Relaxed point defects in Ag4ZrSe4 (I-42m)

Each is one defect in a periodic cell, named by the atoms that it adds and removes. Nearby atoms may have rearranged, and its site needn't be the most stable one. Unless it was free, the lattice is the bulk crystal's, which may come from another functional.

One Se vacancy (Ag24Se23Zr6, charge +2), relaxed in r2SCAN+rVV10:
53
Lattice="3.1175 -9.3526 -5.9121 3.1175 9.3526 -5.9121 9.3526 -3.1175 5.9121" pbc="T T T"
Ag 5.388 -0.798 -7.689
Se 7.96 -1.502 -7.588
Se 4.527 -4.598 -7.469
Se 4.689 1.747 -7.53
Ag 6.222 -2.993 -6.155
Zr 9.363 -3.059 -6.048
Ag 3.24 0.024 -6.03
Ag 9.328 0.017 -5.894
Zr 3.16 3.115 -5.944
Ag 6.247 3.098 -5.872
Ag 12.456 -3.12 -5.816
Zr 9.343 3.118 -5.775
Se 7.788 -4.636 -4.809
Se 4.633 -1.642 -4.456
Se 14.19 -4.498 -4.392
Se 10.754 -1.669 -4.41
Se 7.83 1.59 -4.397
Se 4.603 4.598 -4.43
Ag 12.368 0.019 -3.169
Ag 6.278 6.2 -3.227
Ag 12.416 -6.127 -3.133
Ag 6.304 -0.113 -3.086
Ag 9.158 -3.27 -2.911
Ag 9.324 -9.192 -2.802
Ag 3.224 -3.189 -2.809
Ag 3.138 3.111 -2.793
Ag 9.301 3.011 -2.713
Ag 6.926 -5.491 -2.632
Se 10.932 -11.132 -1.539
Se 10.95 -4.685 -1.465
Se 1.341 -1.562 -1.519
Se 4.779 1.428 -1.53
Se 7.796 4.824 -1.538
Se 7.752 -7.651 -1.376
Se 7.784 -1.541 -1.416
Se 10.984 1.474 -1.44
Se 4.79 -4.692 -1.346
Ag 12.015 -9.159 -0.422
Ag 3.31 -0.424 -0.427
Ag 6.352 3.101 -0.168
Zr 12.457 -6.196 -0.017
Zr 6.298 0.006 0.003
Ag 9.36 -6.137 0.104
Ag 6.312 -3.106 0.146
Ag 9.397 -0.051 0.056
Ag 12.406 3.101 0.088
Se 11.101 -1.543 1.441
Se 11.005 -7.713 1.486
Se 4.768 -1.411 1.506
Se 7.766 1.523 1.458
Se 7.699 -4.78 1.646
Ag 9.417 -3.067 2.699
Zr 9.347 -3.129 5.879

One Se vacancy (Ag24Se23Zr6, charge -2), loosely relaxed in r2SCAN+rVV10:
53
Lattice="3.1175 -9.3526 -5.9121 3.1175 9.3526 -5.9121 9.3526 -3.1175 5.9121" pbc="T T T"
Ag 6.973 0.697 -9.295
Se 4.652 1.572 -7.483
Se 7.797 -1.586 -7.447
Se 4.595 -4.762 -7.302
Ag 6.232 -3.139 -5.967
Ag 3.17 -0.065 -6.002
Ag 9.307 0.035 -5.973
Ag 6.263 3.1 -6.029
Ag 9.343 -6.193 -5.896
Zr 3.153 -3.214 -5.888
Zr 9.296 -3.072 -5.927
Ag 12.442 -3.035 -5.858
Ag 3.16 6.202 -5.895
Ag 5.869 -8.685 -5.344
Ag 3.803 -6.627 -5.33
Se 4.616 4.524 -4.475
Se 7.836 -4.578 -4.417
Se 4.606 -1.666 -4.434
Se 10.753 -1.599 -4.418
Se 7.866 1.671 -4.429
Se 14.142 -4.575 -4.321
Ag 5.862 -6.65 -3.431
Ag 12.467 -0.022 -3.153
Ag 12.567 -6.329 -3.111
Ag 6.123 0.105 -3.079
Ag 6.182 6.221 -3.117
Ag 3.069 3.068 -2.867
Ag 9.359 -9.488 -2.77
Ag 3.005 -3.098 -2.77
Ag 9.317 -3.137 -2.751
Ag 9.394 3.189 -2.822
Se 7.652 -7.704 -1.6
Se 4.797 -4.826 -1.639
Se 10.994 -4.87 -1.473
Se 7.608 -1.452 -1.46
Se 11.005 1.473 -1.495
Se 7.717 4.795 -1.458
Se 4.62 1.525 -1.367
Se 11.105 -10.758 -1.3
Se 1.729 -1.371 -1.285
Zr 6.239 -6.231 -0.062
Zr 12.494 -0.072 -0.07
Zr 12.299 6.06 -0.136
Ag 9.357 -6.414 -0.002
Ag 6.073 -3.116 -0.016
Zr 6.13 0.043 0.037
Ag 9.318 0.017 -0.026
Se 7.742 -4.729 1.397
Se 10.977 -1.555 1.387
Se 11.101 -7.873 1.462
Se 4.596 -1.399 1.455
Se 7.682 1.476 1.497
Ag 9.352 -3.124 2.835

One Se vacancy (Ag24Se23Zr6, charge +1, atomic moments summing to 0.5 μB), loosely relaxed in r2SCAN+rVV10:
53
Lattice="3.1175 -9.3526 -5.9121 3.1175 9.3526 -5.9121 9.3526 -3.1175 5.9121" pbc="T T T"
Ag 5.36 -0.821 -7.774
Se 7.963 -1.495 -7.565
Se 4.557 -4.6 -7.461
Se 4.688 1.736 -7.502
Ag 6.227 -2.981 -6.163
Zr 9.37 -3.054 -6.043
Ag 3.241 0.004 -6.026
Ag 9.332 0.022 -5.887
Zr 3.155 3.114 -5.939
Ag 6.248 3.106 -5.869
Ag 12.45 -3.085 -5.793
Zr 9.34 3.119 -5.791
Ag 3.095 6.214 -5.837
Se 7.799 -4.647 -4.827
Se 4.624 -1.666 -4.459
Se 14.151 -4.544 -4.389
Se 10.736 -1.663 -4.385
Se 7.833 1.596 -4.393
Se 4.602 4.588 -4.418
Ag 12.398 0.008 -3.164
Ag 6.267 6.229 -3.227
Ag 12.432 -6.149 -3.141
Ag 6.289 -0.128 -3.101
Ag 9.152 -3.291 -2.902
Ag 9.345 -9.23 -2.794
Ag 3.16 -3.175 -2.801
Ag 3.121 3.091 -2.79
Ag 6.916 -5.492 -2.654
Ag 9.305 3.022 -2.711
Se 7.81 4.862 -1.554
Se 10.915 -11.043 -1.542
Se 10.946 -4.714 -1.46
Se 1.424 -1.546 -1.532
Se 4.807 1.455 -1.549
Se 10.995 1.472 -1.452
Se 7.739 -7.653 -1.396
Se 4.785 -4.696 -1.364
Se 7.761 -1.551 -1.415
Ag 12.261 -9.291 -0.258
Ag 3.2 -0.187 -0.287
Ag 6.394 3.111 -0.202
Zr 12.461 -6.233 -0.024
Zr 6.274 0.014 -0.007
Ag 9.387 -0.044 0.034
Ag 9.359 -6.175 0.106
Ag 6.268 -3.1 0.162
Se 11.085 -1.548 1.426
Se 7.754 1.52 1.446
Se 11.023 -7.754 1.467
Se 4.732 -1.376 1.49
Se 7.696 -4.783 1.625
Ag 9.396 -3.056 2.705
Zr 9.294 -3.167 5.802

One Se vacancy (Ag24Se23Zr6, charge -1, atomic moments summing to 0.6 μB), loosely relaxed in r2SCAN+rVV10:
53
Lattice="3.1175 -9.3526 -5.9121 3.1175 9.3526 -5.9121 9.3526 -3.1175 5.9121" pbc="T T T"
Ag 7.05 0.746 -9.17
Se 7.798 -1.596 -7.478
Se 4.633 1.573 -7.516
Se 4.611 -4.776 -7.276
Ag 6.248 3.081 -6.055
Ag 6.228 -3.115 -5.967
Ag 9.292 0.026 -6.001
Ag 9.335 -6.209 -5.866
Zr 3.145 -3.207 -5.9
Zr 9.297 -3.084 -5.944
Ag 12.456 -3.078 -5.874
Ag 3.152 6.212 -5.919
Ag 5.913 -8.655 -5.299
Ag 3.834 -6.588 -5.282
Se 10.762 -1.602 -4.452
Se 7.85 1.656 -4.466
Se 4.611 4.519 -4.498
Se 7.829 -4.568 -4.418
Se 4.589 -1.651 -4.446
Se 14.118 -4.617 -4.346
Ag 5.906 -6.598 -3.367
Ag 12.446 -0.006 -3.167
Ag 12.567 -6.37 -3.101
Ag 6.097 0.11 -3.084
Ag 6.185 6.191 -3.13
Ag 3.067 3.065 -2.889
Ag 9.371 -9.523 -2.778
Ag 2.992 -3.071 -2.787
Ag 9.333 -3.123 -2.773
Ag 9.357 3.163 -2.849
Se 7.67 -7.709 -1.586
Se 4.784 -4.803 -1.62
Se 10.994 -4.878 -1.499
Se 7.601 -1.452 -1.488
Se 10.986 1.48 -1.505
Se 7.711 4.767 -1.461
Se 4.606 1.531 -1.351
Se 11.106 -10.805 -1.287
Se 1.678 -1.364 -1.293
Zr 6.24 -6.225 -0.062
Ag 12.514 -3.177 -0.12
Zr 12.479 -0.065 -0.089
Ag 9.366 -6.385 0.002
Ag 6.097 -3.106 -0.013
Zr 6.137 0.03 0.026
Ag 9.314 -0.002 -0.039
Zr 12.356 6.11 -0.015
Se 7.739 -4.727 1.409
Se 10.972 -1.562 1.372
Se 11.102 -7.871 1.463
Se 4.586 -1.4 1.454
Se 7.684 1.45 1.503
Ag 9.364 -3.102 2.89

One Ag vacancy (Ag23Se24Zr6, charge -1), loosely relaxed in r2SCAN+rVV10:
53
Lattice="3.1175 -9.3526 -5.9121 3.1175 9.3526 -5.9121 9.3526 -3.1175 5.9121" pbc="T T T"
Zr 6.239 0 -11.772
Se 4.601 -4.587 -7.405
Se 7.867 -1.625 -7.422
Se 4.618 1.626 -7.413
Ag 3.189 -6.257 -5.898
Ag 9.352 -6.236 -5.893
Ag 12.496 -3.19 -5.884
Ag 6.25 -3.097 -5.947
Zr 9.349 -3.113 -5.934
Ag 3.142 0.01 -5.941
Ag 9.345 -0.014 -5.948
Ag 6.221 3.114 -5.938
Se 10.849 -1.637 -4.453
Se 7.87 1.631 -4.462
Se 4.552 -7.917 -4.357
Se 7.861 -4.597 -4.428
Se 4.601 -1.636 -4.442
Se 4.589 4.611 -4.446
Se 14.169 -4.547 -4.349
Ag 6.193 -6.273 -3.153
Ag 12.512 -6.181 -3.153
Ag 6.244 -0.006 -3.129
Ag 12.479 -0.019 -3.118
Ag 6.225 6.223 -3.115
Ag 9.353 -9.383 -2.785
Ag 3.099 -3.106 -2.798
Ag 9.364 -3.107 -2.806
Ag 3.113 3.117 -2.801
Ag 9.35 3.112 -2.81
Se 10.987 -10.99 -1.453
Se 7.719 -7.713 -1.49
Se 10.99 -4.752 -1.484
Se 4.754 -4.748 -1.491
Se 1.486 -1.486 -1.451
Se 7.719 -1.484 -1.472
Se 4.77 1.491 -1.492
Se 10.975 1.481 -1.493
Se 7.722 4.73 -1.479
Zr 6.233 -6.235 -0.018
Ag 9.356 -6.241 -0.012
Zr 12.474 -6.237 -0.011
Ag 6.221 -3.117 -0.002
Zr 6.231 0.004 0.002
Ag 9.351 0.007 0.007
Zr 12.475 -0.008 -0.023
Ag 3.095 0.074 0.013
Ag 12.405 3.138 0.022
Se 10.999 -7.73 1.458
Se 7.718 -4.75 1.465
Se 4.732 -1.474 1.46
Se 10.984 -1.494 1.473
Se 7.713 1.479 1.499
Ag 9.353 -3.122 2.829

One Zr vacancy (Ag24Se24Zr5, charge -4), relaxed in r2SCAN+rVV10:
53
Lattice="3.1175 -9.3526 -5.9121 3.1175 9.3526 -5.9121 9.3526 -3.1175 5.9121" pbc="T T T"
Ag 6.174 -0.009 -9.882
Se 4.464 -4.771 -7.401
Se 7.837 -1.487 -7.373
Se 4.706 1.521 -7.31
Ag 6.238 -3.228 -6.24
Ag 12.67 -3.095 -6.057
Zr 9.348 -3.055 -5.995
Zr 3.116 -3.246 -5.891
Ag 3.26 -6.785 -5.789
Ag 9.339 0.058 -5.805
Ag 6.272 3.083 -5.835
Zr 9.437 3.21 -5.687
Se 7.88 -4.662 -4.627
Se 4.721 -1.719 -4.607
Se 13.794 -4.827 -4.54
Se 10.81 -1.695 -4.421
Se 4.536 4.575 -4.445
Se 4.961 -7.746 -4.188
Se 7.934 1.709 -4.247
Ag 6.017 6.457 -3.28
Ag 12.656 -0.254 -3.184
Ag 6.28 -0.119 -3.221
Ag 9.363 -9.074 -2.978
Ag 12.342 -6.274 -3.028
Ag 6.425 -6.11 -2.879
Ag 9.356 -3.266 -2.859
Ag 2.973 3.075 -2.875
Ag 3.326 -3.076 -2.804
Ag 9.468 3.216 -2.494
Se 4.685 1.391 -1.7
Se 7.645 4.962 -1.719
Se 11.088 1.341 -1.639
Se 1.601 -1.717 -1.54
Se 7.654 -1.601 -1.474
Se 10.727 -10.585 -1.445
Se 10.826 -4.884 -1.301
Se 4.845 -4.68 -1.258
Se 7.853 -7.626 -1.18
Ag 6.184 3.172 -0.465
Ag 9.336 -0.009 -0.162
Ag 2.701 0.14 -0.173
Zr 6.161 0.035 -0.132
Ag 12.434 -3.195 -0.027
Zr 12.489 -0.062 -0.044
Ag 12.402 3.234 -0.045
Ag 6.221 -3.025 0.348
Ag 9.418 -6.282 0.57
Se 7.689 1.643 1.155
Se 10.91 -1.526 1.369
Se 4.649 -1.25 1.434
Se 11.209 -7.873 1.61
Se 7.759 -4.635 1.735
Ag 9.411 -2.902 4.017

One Zr vacancy (Ag24Se24Zr5, charge -3, atomic moments summing to 0.8 μB), loosely relaxed in r2SCAN+rVV10:
53
Lattice="3.1175 -9.3526 -5.9121 3.1175 9.3526 -5.9121 9.3526 -3.1175 5.9121" pbc="T T T"
Ag 6.332 0.024 -9.863
Se 4.574 -4.56 -7.465
Se 7.831 -1.541 -7.418
Se 4.662 1.556 -7.357
Ag 6.238 -3.103 -6.024
Ag 12.522 -3.017 -5.987
Zr 3.121 -3.186 -5.886
Zr 9.32 -3.059 -5.937
Ag 3.15 -0.033 -5.881
Ag 9.315 0.037 -5.911
Zr 3.131 3.058 -5.906
Ag 6.245 3.081 -5.893
Zr 9.399 3.172 -5.773
Se 4.896 -7.621 -4.692
Se 13.9 -4.722 -4.627
Se 7.831 -4.568 -4.458
Se 4.643 -1.692 -4.443
Se 10.8 -1.615 -4.43
Se 4.575 4.563 -4.422
Se 7.902 1.668 -4.334
Ag 6.304 -0.099 -3.1
Ag 12.542 -0.096 -3.081
Ag 6.144 6.296 -3.141
Ag 12.455 -6.051 -3.031
Ag 6.137 -6.316 -2.934
Ag 9.294 -9.26 -2.818
Ag 3.164 -3.234 -2.826
Ag 9.358 -3.15 -2.812
Ag 3.066 3.073 -2.786
Ag 9.398 3.162 -2.662
Se 10.834 -10.887 -1.584
Se 4.812 1.47 -1.562
Se 1.593 -1.709 -1.518
Se 11.002 1.385 -1.494
Se 7.653 4.824 -1.525
Se 7.73 -1.525 -1.368
Se 7.769 -7.646 -1.343
Se 10.895 -4.778 -1.324
Se 4.808 -4.701 -1.336
Ag 12.475 -9.515 -0.222
Ag 3.005 -0.075 -0.189
Ag 6.195 3.165 -0.057
Zr 6.206 0.036 0.014
Ag 12.475 3.171 -0.018
Ag 9.349 0.017 0.092
Ag 6.234 -3.076 0.212
Ag 9.381 -6.279 0.282
Se 11.095 -7.892 1.471
Se 10.975 -1.544 1.486
Se 4.66 -1.375 1.482
Se 7.683 1.571 1.466
Se 7.759 -4.699 1.633
Ag 9.415 -3.122 3.379

One interstitial Ag atom (Ag25Se24Zr6, charge +1), relaxed in r2SCAN+rVV10:
55
Lattice="3.1175 -9.3526 -5.9121 3.1175 9.3526 -5.9121 9.3526 -3.1175 5.9121" pbc="T T T"
Zr 6.243 -0.013 -11.806
Ag 6.258 0.026 -8.689
Se 7.881 -1.613 -7.396
Se 4.636 1.704 -7.433
Se 4.703 -4.555 -7.314
Ag 3.234 -0.027 -6.089
Ag 3.113 -6.241 -5.899
Zr 3.105 -3.107 -5.885
Zr 9.352 -3.11 -5.922
Ag 9.369 0.002 -5.908
Zr 3.13 3.129 -5.936
Ag 6.248 3.146 -5.891
Ag 3.14 6.227 -5.933
Ag 12.43 -3.259 -5.778
Ag 6.271 -2.955 -5.782
Se 4.608 -7.862 -4.444
Se 7.857 -4.592 -4.446
Se 14.165 -4.633 -4.398
Se 4.533 -1.594 -4.392
Se 10.835 -1.645 -4.423
Se 7.875 1.635 -4.44
Se 4.585 4.598 -4.422
Ag 6.241 -6.233 -3.121
Ag 12.519 -6.24 -3.094
Ag 6.282 -0.022 -3.148
Ag 12.431 0.018 -3.14
Ag 6.229 6.243 -3.13
Ag 9.334 -9.301 -2.825
Ag 3.093 -3.151 -2.767
Ag 9.349 -3.134 -2.798
Ag 3.11 3.072 -2.822
Ag 9.352 3.123 -2.801
Se 7.72 -7.714 -1.479
Se 10.992 -4.776 -1.497
Se 4.76 -4.747 -1.485
Se 1.479 -1.47 -1.483
Se 7.73 -1.492 -1.474
Se 4.724 1.418 -1.53
Se 10.983 1.495 -1.476
Se 7.71 4.752 -1.494
Se 10.887 -11.038 -1.425
Ag 6.09 3.159 -0.154
Zr 6.235 -6.234 -0.006
Ag 9.349 -6.237 -0.005
Ag 6.245 -3.125 -0.005
Ag 3.113 -0.018 0.013
Zr 6.222 -0.013 -0.029
Ag 9.349 0.011 -0.02
Se 11.024 -1.581 1.405
Se 7.66 1.591 1.411
Se 10.978 -7.725 1.47
Se 7.72 -4.754 1.473
Se 4.767 -1.488 1.474
Ag 9.305 -3.134 2.813
Ag 9.344 0.013 2.956

One interstitial Zr atom (Ag24Se24Zr7, charge +4), relaxed in r2SCAN+rVV10:
55
Lattice="3.1175 -9.3526 -5.9121 3.1175 9.3526 -5.9121 9.3526 -3.1175 5.9121" pbc="T T T"
Ag 6.264 0.071 -8.636
Se 4.61 -4.679 -7.407
Se 7.86 -1.636 -7.436
Se 4.607 1.73 -7.423
Ag 3.298 -0.057 -6.151
Zr 9.35 -3.106 -5.953
Zr 3.142 3.185 -5.954
Zr 3.184 -9.347 -5.865
Ag 9.317 -0.009 -5.93
Ag 6.245 3.134 -5.884
Zr 9.33 3.098 -5.916
Ag 6.285 -2.924 -5.771
Ag 3.081 -6.227 -5.718
Ag 12.404 -3.254 -5.715
Se 7.851 -4.633 -4.509
Se 4.626 -7.856 -4.399
Se 14.181 -4.565 -4.398
Se 4.523 -1.608 -4.42
Se 10.8 -1.633 -4.431
Se 7.855 1.62 -4.441
Se 4.59 4.628 -4.447
Ag 6.294 -0.037 -3.176
Ag 12.397 -0.02 -3.162
Ag 6.266 -6.19 -3.105
Ag 12.527 -6.091 -3.065
Ag 6.242 6.229 -3.137
Ag 9.328 -3.18 -2.853
Ag 9.205 -9.312 -2.845
Ag 3.258 3.061 -2.827
Ag 9.315 3.105 -2.814
Ag 3.135 -3.137 -2.732
Se 10.957 -10.915 -1.505
Se 7.699 -7.726 -1.481
Se 4.745 -4.761 -1.482
Se 7.721 -1.533 -1.511
Se 4.793 1.413 -1.509
Se 11.011 1.524 -1.506
Se 7.767 4.781 -1.5
Se 10.944 -4.761 -1.449
Se 1.52 -1.458 -1.431
Ag 9.359 0.002 -0.194
Ag 6.143 3.18 -0.205
Zr 6.235 -0.082 -0.051
Ag 9.308 -6.279 0.018
Ag 6.249 -3.164 -0.024
Ag 3.143 0.043 0.036
Ag 12.465 3.145 -0.012
Zr 12.392 -6.218 0.062
Se 4.761 -1.516 1.433
Se 10.952 -7.682 1.545
Se 7.704 -4.772 1.477
Se 10.92 -1.505 1.508
Se 7.803 1.499 1.504
Ag 9.291 -3.27 2.843
Zr 9.351 -0.011 2.958

One interstitial Zr atom (Ag24Se24Zr7, charge +3, atomic moments summing to 0.7 μB), relaxed in r2SCAN+rVV10:
55
Lattice="3.1175 -9.3526 -5.9121 3.1175 9.3526 -5.9121 9.3526 -3.1175 5.9121" pbc="T T T"
Ag 6.262 0.071 -8.641
Se 4.638 -4.662 -7.364
Se 7.868 -1.627 -7.425
Se 4.608 1.728 -7.419
Ag 3.279 -0.056 -6.15
Zr 3.175 -9.35 -5.874
Zr 9.352 -3.106 -5.946
Ag 9.337 -0.003 -5.926
Ag 6.246 3.144 -5.888
Zr 9.335 3.106 -5.917
Zr 3.134 3.173 -5.939
Ag 3.127 6.252 -5.923
Ag 6.281 -2.932 -5.779
Ag 3.09 -6.231 -5.733
Ag 12.412 -3.265 -5.712
Se 7.852 -4.626 -4.503
Se 4.629 -7.862 -4.401
Se 14.19 -4.584 -4.39
Se 4.522 -1.603 -4.425
Se 10.806 -1.638 -4.426
Se 7.858 1.624 -4.446
Se 4.595 4.622 -4.436
Ag 6.289 -0.041 -3.176
Ag 12.402 -0.012 -3.154
Ag 6.262 -6.193 -3.108
Ag 12.516 -6.122 -3.073
Ag 6.242 6.235 -3.13
Ag 9.23 -9.312 -2.847
Ag 9.328 -3.174 -2.84
Ag 3.233 3.073 -2.821
Ag 9.321 3.105 -2.812
Ag 3.131 -3.132 -2.744
Se 10.937 -10.935 -1.464
Se 7.707 -7.716 -1.48
Se 4.751 -4.753 -1.481
Se 10.949 -4.765 -1.467
Se 7.718 -1.523 -1.513
Se 4.769 1.397 -1.519
Se 11.007 1.52 -1.501
Se 7.759 4.777 -1.496
Se 1.511 -1.47 -1.446
Ag 9.354 0.002 -0.176
Ag 6.118 3.176 -0.219
Ag 9.318 -6.266 0.018
Zr 12.403 -6.225 0.044
Ag 6.248 -3.15 -0.016
Zr 6.236 -0.065 -0.04
Ag 3.135 0.016 0.03
Se 4.761 -1.51 1.446
Se 10.96 -7.691 1.538
Se 7.704 -4.766 1.478
Se 10.932 -1.529 1.466
Se 7.777 1.532 1.457
Ag 9.303 -3.243 2.843
Zr 9.349 -0.004 2.957

Se in place of one Ag atom (Ag23Se25Zr6, charge +3), relaxed in r2SCAN+rVV10:
54
Lattice="3.1175 -9.3526 -5.9121 3.1175 9.3526 -5.9121 9.3526 -3.1175 5.9121" pbc="T T T"
Ag 6.173 -0.022 -8.674
Se 7.855 -1.654 -7.451
Se 4.611 1.655 -7.402
Se 4.615 -4.549 -7.346
Zr 9.356 -3.121 -5.962
Ag 12.461 -3.157 -5.861
Ag 6.25 -3.062 -5.876
Ag 9.295 -0.008 -5.943
Zr 3.116 3.123 -5.905
Ag 6.232 3.109 -5.882
Zr 9.333 3.106 -5.901
Ag 3.145 6.173 -5.921
Se 3.111 -6.241 -5.766
Se 4.613 -7.914 -4.459
Se 7.879 -4.595 -4.469
Se 10.825 -1.622 -4.481
Se 14.116 -4.675 -4.417
Se 4.585 -1.574 -4.422
Se 7.867 1.626 -4.433
Se 4.59 4.581 -4.398
Ag 12.399 -6.257 -3.124
Ag 6.282 -6.176 -3.099
Ag 12.42 -0.052 -3.1
Ag 6.272 0.008 -3.103
Ag 6.262 6.204 -3.149
Ag 9.323 -9.37 -2.798
Ag 3.18 -3.123 -2.787
Ag 9.331 -3.072 -2.836
Ag 3.111 3.091 -2.779
Ag 9.356 3.099 -2.8
Se 7.693 -7.733 -1.497
Se 4.729 -4.777 -1.488
Se 10.996 -4.695 -1.503
Se 1.484 -1.523 -1.507
Se 7.725 -1.491 -1.473
Se 4.787 1.505 -1.473
Se 10.997 1.478 -1.495
Se 7.758 4.752 -1.488
Se 10.977 -11.054 -1.439
Ag 9.322 -6.192 -0.104
Ag 3.137 -0.005 -0.084
Zr 12.47 -6.106 -0.004
Ag 6.237 -3.135 -0.032
Ag 12.467 -3.058 -0.006
Zr 6.25 -0.012 0.003
Ag 9.361 -0.007 -0.024
Ag 6.296 3.114 0.014
Zr 12.465 6.093 0.001
Se 10.944 -7.671 1.432
Se 7.735 -4.764 1.474
Se 4.729 -1.48 1.457
Se 10.973 -1.473 1.492
Se 7.737 1.442 1.507
Ag 9.366 -3.124 2.759

Se in place of one Ag atom (Ag23Se25Zr6, charge +1), loosely relaxed in r2SCAN+rVV10:
54
Lattice="3.1175 -9.3526 -5.9121 3.1175 9.3526 -5.9121 9.3526 -3.1175 5.9121" pbc="T T T"
Zr 6.24 0.033 -11.646
Se 5.359 -0.823 -9.291
Se 4.649 -4.515 -7.384
Se 8.015 -1.457 -7.37
Se 4.771 1.772 -7.351
Ag 12.391 -2.958 -6.163
Ag 3.334 6.132 -6.155
Ag 6.262 -2.885 -6.033
Ag 3.339 0.013 -6.032
Ag 3.235 -6.191 -5.893
Ag 9.311 -6.218 -5.864
Zr 9.34 -3.079 -5.894
Zr 3.141 3.09 -5.874
Zr 3.147 -3.089 -5.843
Ag 9.487 0.035 -5.74
Ag 6.269 3.252 -5.733
Se 13.622 -5.106 -5.112
Se 7.765 -4.546 -4.499
Se 4.64 -7.792 -4.389
Se 4.627 -1.598 -4.366
Se 10.884 -1.712 -4.347
Se 7.942 1.703 -4.344
Se 4.506 4.614 -4.316
Ag 6.389 -0.057 -3.134
Ag 12.523 -0.022 -3.095
Ag 6.191 6.286 -3.114
Ag 6.31 -6.257 -3.031
Ag 12.314 -6.334 -2.996
Ag 9.254 -9.466 -2.805
Ag 9.293 -3.209 -2.797
Ag 3.125 -3.079 -2.717
Ag 2.99 2.993 -2.744
Ag 9.438 3.194 -2.727
Se 4.866 1.52 -1.574
Se 10.975 1.409 -1.48
Se 7.641 4.746 -1.512
Se 11.062 -10.883 -1.413
Se 7.798 -7.7 -1.4
Se 4.777 -4.758 -1.45
Se 11.014 -4.716 -1.415
Se 7.772 -1.522 -1.422
Se 1.546 -1.37 -1.407
Ag 6.214 -3.117 0.029
Zr 6.217 -0.024 -0.034
Ag 3.127 0.257 -0.048
Zr 6.288 -6.203 0.05
Ag 9.394 -6.214 0.097
Ag 9.361 -0.029 0.09
Se 11.029 -1.608 1.42
Se 4.647 -1.454 1.387
Se 11.045 -7.713 1.533
Se 7.753 -4.682 1.526
Se 7.647 1.432 1.506
Ag 9.357 -3.075 2.902

Se in place of one Ag atom (Ag23Se25Zr6, charge +2, atomic moments summing to 0.8 μB), relaxed in r2SCAN+rVV10:
54
Lattice="3.1175 -9.3526 -5.9121 3.1175 9.3526 -5.9121 9.3526 -3.1175 5.9121" pbc="T T T"
Ag 6.094 -0.054 -8.603
Se 4.534 -4.656 -7.381
Se 7.815 -1.638 -7.388
Se 4.566 1.674 -7.391
Zr 9.33 -3.112 -5.951
Ag 12.424 -3.077 -5.999
Ag 6.181 -3.16 -5.939
Ag 9.265 -0.005 -5.876
Ag 6.205 3.142 -5.892
Zr 9.307 3.111 -5.905
Ag 3.111 6.323 -5.9
Se 3.795 -6.51 -5.196
Se 7.877 -4.613 -4.493
Se 14.084 -4.481 -4.495
Se 10.813 -1.64 -4.458
Se 4.554 -1.65 -4.428
Se 7.823 1.66 -4.41
Se 4.564 4.653 -4.43
Se 4.958 -8.309 -4.136
Ag 12.489 -6.212 -3.166
Ag 6.211 6.305 -3.164
Ag 6.259 -0.075 -3.147
Ag 12.413 0.016 -3.125
Ag 6.317 -6.075 -3.045
Ag 9.346 -9.273 -2.819
Ag 3.016 -3.126 -2.793
Ag 9.364 -3.141 -2.82
Ag 3.12 3.126 -2.792
Ag 9.349 3.135 -2.795
Se 10.844 -11.044 -1.619
Se 7.637 -7.763 -1.482
Se 10.976 -4.786 -1.482
Se 4.711 -4.722 -1.47
Se 7.764 -1.485 -1.486
Se 1.369 -1.389 -1.536
Se 4.777 1.465 -1.538
Se 10.995 1.541 -1.479
Se 7.689 4.791 -1.547
Ag 3.189 -0.145 -0.181
Ag 9.334 -6.349 -0.07
Ag 6.256 3.118 -0.082
Zr 12.446 -12.265 -0.032
Zr 12.451 -6.239 -0.005
Ag 6.297 -3.132 -0.032
Ag 12.449 -3.106 -0.011
Zr 6.265 0.001 -0.027
Ag 9.364 0.033 -0.012
Zr 12.451 0.048 0
Se 11.001 -7.815 1.416
Se 7.753 -4.812 1.433
Se 4.788 -1.491 1.437
Se 7.72 1.524 1.449
Se 10.986 -1.46 1.467
Ag 9.256 -3.062 2.713

Se in place of one Zr atom (Ag24Se25Zr5, charge -2), loosely relaxed in r2SCAN+rVV10:
54
Lattice="3.1175 -9.3526 -5.9121 3.1175 9.3526 -5.9121 9.3526 -3.1175 5.9121" pbc="T T T"
Ag 6.352 0.1 -9.092
Se 4.596 -4.585 -7.455
Se 4.664 1.643 -7.374
Se 7.878 -1.561 -7.35
Ag 3.234 -6.381 -5.982
Ag 6.247 -3.119 -5.988
Zr 3.135 -3.18 -5.922
Zr 9.35 -3.065 -5.859
Ag 3.193 -0.018 -5.94
Ag 9.358 0.051 -5.872
Zr 3.166 3.129 -5.896
Ag 6.296 3.104 -5.896
Ag 12.528 -2.855 -5.691
Ag 3.338 6.32 -5.702
Se 4.786 -7.774 -4.507
Se 7.847 -4.615 -4.464
Se 4.626 -1.686 -4.444
Se 10.754 -1.573 -4.29
Se 7.953 1.713 -4.329
Se 4.667 4.539 -4.347
Se 13.989 -4.69 -4.186
Ag 6.267 -0.009 -3.188
Ag 12.303 -6.333 -3.134
Ag 12.506 0.039 -3.067
Ag 6.227 -6.328 -3.013
Ag 6.243 6.289 -3.046
Ag 9.098 -9.437 -2.906
Ag 3.182 -3.289 -2.856
Ag 9.299 -3.217 -2.756
Ag 3.037 3.073 -2.792
Ag 9.462 3.258 -2.707
Se 1.615 -1.657 -1.632
Se 4.763 1.488 -1.595
Se 10.839 -10.756 -1.538
Se 7.73 -1.461 -1.491
Se 7.808 -7.679 -1.358
Se 10.971 -4.774 -1.412
Se 4.84 -4.736 -1.406
Se 11.079 1.561 -1.404
Se 7.778 4.869 -1.39
Se 11.651 5.455 -0.619
Ag 2.945 0.025 -0.186
Zr 6.139 -0.016 -0.072
Ag 6.22 3.144 -0.1
Ag 9.336 0.088 -0.034
Zr 6.325 -6.177 0.088
Ag 6.306 -3.092 0.055
Ag 9.401 -6.231 0.174
Se 4.595 -1.508 1.302
Se 11.066 -7.851 1.422
Se 10.972 -1.499 1.382
Se 7.811 -4.651 1.545
Se 7.577 1.447 1.452
Ag 9.54 -2.864 3.111
